Relaxed structures: Cs2KNaOI2

Biaxial strain was applied to Cs2KNaOI2 in the (001) plane. Positive strain is tensile. Indices refer to the conventional cell of the ordered crystal (Immm). The atoms and the rest of the lattice relaxed, so that the only stress is the imposed one.

Cs2KNaOI2 (Immm), -2.4% biaxial strain in the (001) plane, relaxed in r2SCAN:
{"group": "Immm", "cell": {"a": 4.727, "b": 5.656, "c": 19.161}, "sites": [["Cs", "4i", 0, 0, 0.1493], ["I", "4i", 0, 0, 0.3647], ["K", "2d", 0, 0.5, 0], ["Na", "2b", 0, 0.5, 0.5], ["O", "2a", 0, 0, 0]]}

Cs2KNaOI2 (Immm), -2.4% biaxial strain in the (001) plane, relaxed in PBEsol:
{"group": "Immm", "cell": {"a": 4.713, "b": 5.532, "c": 18.891}, "sites": [["Cs", "4i", 0, 0, 0.1491], ["I", "4i", 0, 0, 0.3649], ["K", "2d", 0, 0.5, 0], ["Na", "2b", 0, 0.5, 0.5], ["O", "2a", 0, 0, 0]]}

Cs2KNaOI2 (Immm), -1.2% biaxial strain in the (001) plane, relaxed in r2SCAN:
{"group": "Immm", "cell": {"a": 4.786, "b": 5.726, "c": 19.074}, "sites": [["Cs", "4i", 0, 0, 0.1489], ["I", "4i", 0, 0, 0.3651], ["K", "2d", 0, 0.5, 0], ["Na", "2b", 0, 0.5, 0.5], ["O", "2a", 0, 0, 0]]}

Cs2KNaOI2 (Immm), -1.2% biaxial strain in the (001) plane, relaxed in PBEsol:
{"group": "Immm", "cell": {"a": 4.771, "b": 5.6, "c": 18.801}, "sites": [["Cs", "4i", 0, 0, 0.1488], ["I", "4i", 0, 0, 0.3653], ["K", "2d", 0, 0.5, 0], ["Na", "2b", 0, 0.5, 0.5], ["O", "2a", 0, 0, 0]]}

Cs2KNaOI2 (Immm), +1.2% biaxial strain in the (001) plane, relaxed in r2SCAN:
{"group": "Immm", "cell": {"a": 4.902, "b": 5.865, "c": 18.907}, "sites": [["Cs", "4i", 0, 0, 0.1483], ["I", "4i", 0, 0, 0.3661], ["K", "2d", 0, 0.5, 0], ["Na", "2b", 0, 0.5, 0.5], ["O", "2a", 0, 0, 0]]}

Cs2KNaOI2 (Immm), +1.2% biaxial strain in the (001) plane, relaxed in PBEsol:
{"group": "Immm", "cell": {"a": 4.887, "b": 5.736, "c": 18.628}, "sites": [["Cs", "4i", 0, 0, 0.1483], ["I", "4i", 0, 0, 0.3663], ["K", "2d", 0, 0.5, 0], ["Na", "2b", 0, 0.5, 0.5], ["O", "2a", 0, 0, 0]]}

Cs2KNaOI2 (Immm), +2.4% biaxial strain in the (001) plane, relaxed in r2SCAN:
{"group": "Immm", "cell": {"a": 4.96, "b": 5.934, "c": 18.826}, "sites": [["Cs", "4i", 0, 0, 0.1481], ["I", "4i", 0, 0, 0.3667], ["K", "2d", 0, 0.5, 0], ["Na", "2b", 0, 0.5, 0.5], ["O", "2a", 0, 0, 0]]}

Cs2KNaOI2 (Immm), +2.4% biaxial strain in the (001) plane, relaxed in PBEsol:
{"group": "Immm", "cell": {"a": 4.945, "b": 5.804, "c": 18.543}, "sites": [["Cs", "4i", 0, 0, 0.1481], ["I", "4i", 0, 0, 0.3669], ["K", "2d", 0, 0.5, 0], ["Na", "2b", 0, 0.5, 0.5], ["O", "2a", 0, 0, 0]]}

Cs2KNaOI2 (Immm), +2.4% biaxial strain in the (001) plane, other dimensions held, relaxed in r2SCAN:
{"group": "Immm", "cell": {"a": 4.96, "b": 5.934, "c": 18.989}, "sites": [["Cs", "4i", 0, 0, 0.1473], ["I", "4i", 0, 0, 0.367], ["K", "2d", 0, 0.5, 0], ["Na", "2b", 0, 0.5, 0.5], ["O", "2a", 0, 0, 0]]}

Cs2KNaOI2 (Immm), +2.4% biaxial strain in the (001) plane, other dimensions held, relaxed in PBEsol:
{"group": "Immm", "cell": {"a": 4.945, "b": 5.804, "c": 18.713}, "sites": [["Cs", "4i", 0, 0, 0.1472], ["I", "4i", 0, 0, 0.3673], ["K", "2d", 0, 0.5, 0], ["Na", "2b", 0, 0.5, 0.5], ["O", "2a", 0, 0, 0]]}
